Relaxed structures from a DFT study of PO adsorbed on Pt(111)

They can include metastable forms and reference structures, such as a clean host or a free molecule. Learned potentials proposed many of the starting structures, and made any amorphous part.

A slab (OPPt76), relaxed in rev-vdW-DF2 with the first 38 atoms held:
78
Lattice="12.1874 0 0 -6.0937 10.5546 0 0 0 22.5" pbc="T T F"
Pt 0 0 6
Pt 4.811 0.555 6
Pt 9.622 1.111 6
Pt 2.245 1.667 6
Pt 7.056 2.222 6
Pt -0.321 2.777 6
Pt 4.49 3.333 6
Pt 9.301 3.889 6
Pt 1.924 4.444 6
Pt 6.735 5 6
Pt -0.641 5.555 6
Pt 4.169 6.111 6
Pt -3.207 6.666 6
Pt 1.604 7.222 6
Pt 6.414 7.777 6
Pt -0.962 8.333 6
Pt 3.849 8.888 6
Pt -3.528 9.444 6
Pt 1.283 9.999 6
Pt 3.207 0.37 8.283
Pt 8.018 0.926 8.283
Pt 0.641 1.481 8.283
Pt 5.452 2.037 8.283
Pt 10.263 2.592 8.283
Pt 2.886 3.148 8.283
Pt 7.697 3.703 8.283
Pt 0.321 4.259 8.283
Pt 5.132 4.814 8.283
Pt -2.245 5.37 8.283
Pt 2.566 5.925 8.283
Pt 7.377 6.481 8.283
Pt 0 7.036 8.283
Pt 4.811 7.592 8.283
Pt -2.566 8.147 8.283
Pt 2.245 8.703 8.283
Pt -5.132 9.258 8.283
Pt -0.321 9.814 8.283
Pt 4.49 10.369 8.283
Pt 1.604 0.181 10.542
Pt 6.419 0.742 10.536
Pt 11.228 1.29 10.536
Pt 3.854 1.855 10.534
Pt 8.66 2.407 10.541
Pt 1.288 2.965 10.537
Pt -1.286 4.072 10.536
Pt 0.966 5.738 10.541
Pt -1.606 6.849 10.533
Pt 0.649 8.512 10.534
Pt -1.926 9.625 10.536
Pt 2.892 10.176 10.533
Pt 6.101 3.532 10.563
Pt 3.54 4.641 10.563
Pt 8.326 5.184 10.563
Pt 5.777 6.294 10.58
Pt 3.221 7.392 10.565
Pt -4.182 7.956 10.562
Pt 5.461 9.057 10.562
Pt -0.001 0.035 12.839
Pt 4.826 0.551 12.83
Pt 9.627 1.124 12.834
Pt 2.246 1.671 12.831
Pt 7.068 2.199 12.839
Pt -0.315 2.786 12.83
Pt 4.481 3.293 12.827
Pt 9.332 3.882 12.84
Pt 1.911 4.436 12.839
Pt -0.629 5.556 12.833
Pt -3.154 6.675 12.827
Pt 1.586 7.237 12.841
Pt -0.952 8.346 12.832
Pt 3.825 8.933 12.828
Pt -3.501 9.463 12.837
Pt 1.282 9.999 12.835
Pt 6.791 4.938 12.947
Pt 4.098 6.105 12.945
Pt 6.453 7.861 12.942
P 5.784 6.304 14.443
O 5.784 6.305 15.922

A slab (OPPt76), relaxed in rev-vdW-DF2 with the first 38 atoms held:
78
Lattice="12.1874 0 0 -6.0937 10.5546 0 0 0 22.5" pbc="T T F"
Pt 0 0 6
Pt 4.811 0.555 6
Pt 9.622 1.111 6
Pt 2.245 1.667 6
Pt 7.056 2.222 6
Pt -0.321 2.777 6
Pt 4.49 3.333 6
Pt 9.301 3.889 6
Pt 1.924 4.444 6
Pt 6.735 5 6
Pt -0.641 5.555 6
Pt 4.169 6.111 6
Pt -3.207 6.666 6
Pt 1.604 7.222 6
Pt 6.414 7.777 6
Pt -0.962 8.333 6
Pt 3.849 8.888 6
Pt -3.528 9.444 6
Pt 1.283 9.999 6
Pt 3.207 0.37 8.283
Pt 8.018 0.926 8.283
Pt 0.641 1.481 8.283
Pt 5.452 2.037 8.283
Pt 10.263 2.592 8.283
Pt 2.886 3.148 8.283
Pt 7.697 3.703 8.283
Pt 0.321 4.259 8.283
Pt 5.132 4.814 8.283
Pt -2.245 5.37 8.283
Pt 2.566 5.925 8.283
Pt 7.377 6.481 8.283
Pt 0 7.036 8.283
Pt 4.811 7.592 8.283
Pt -2.566 8.147 8.283
Pt 2.245 8.703 8.283
Pt -5.132 9.258 8.283
Pt -0.321 9.814 8.283
Pt 4.49 10.369 8.283
Pt 6.412 0.737 10.538
Pt 11.234 1.285 10.533
Pt 3.851 1.841 10.539
Pt 8.663 2.411 10.534
Pt 1.289 2.947 10.536
Pt 6.102 3.523 10.537
Pt -1.278 4.07 10.538
Pt 3.528 4.625 10.533
Pt 0.958 5.737 10.537
Pt 5.779 6.295 10.538
Pt 3.199 7.404 10.535
Pt 5.457 9.066 10.538
Pt 2.88 10.177 10.532
Pt 1.622 0.155 10.567
Pt 8.356 5.208 10.567
Pt -1.608 6.857 10.579
Pt -4.154 7.958 10.578
Pt 0.615 8.512 10.567
Pt -1.927 9.613 10.578
Pt 12.171 0.014 12.838
Pt 4.833 0.602 12.827
Pt 9.628 1.11 12.824
Pt 2.245 1.692 12.838
Pt 7.067 2.226 12.828
Pt -0.315 2.77 12.833
Pt 4.49 3.347 12.828
Pt 9.309 3.865 12.833
Pt 1.936 4.448 12.83
Pt 6.728 4.991 12.835
Pt -0.608 5.516 12.829
Pt 4.17 6.107 12.826
Pt 1.631 7.215 12.837
Pt 6.376 7.776 12.829
Pt 3.849 8.896 12.828
Pt 1.309 10.011 12.836
Pt -3.236 6.579 12.969
Pt -0.863 8.346 12.961
Pt -3.58 9.524 12.963
P -2.559 8.154 14.446
O -2.559 8.148 15.925
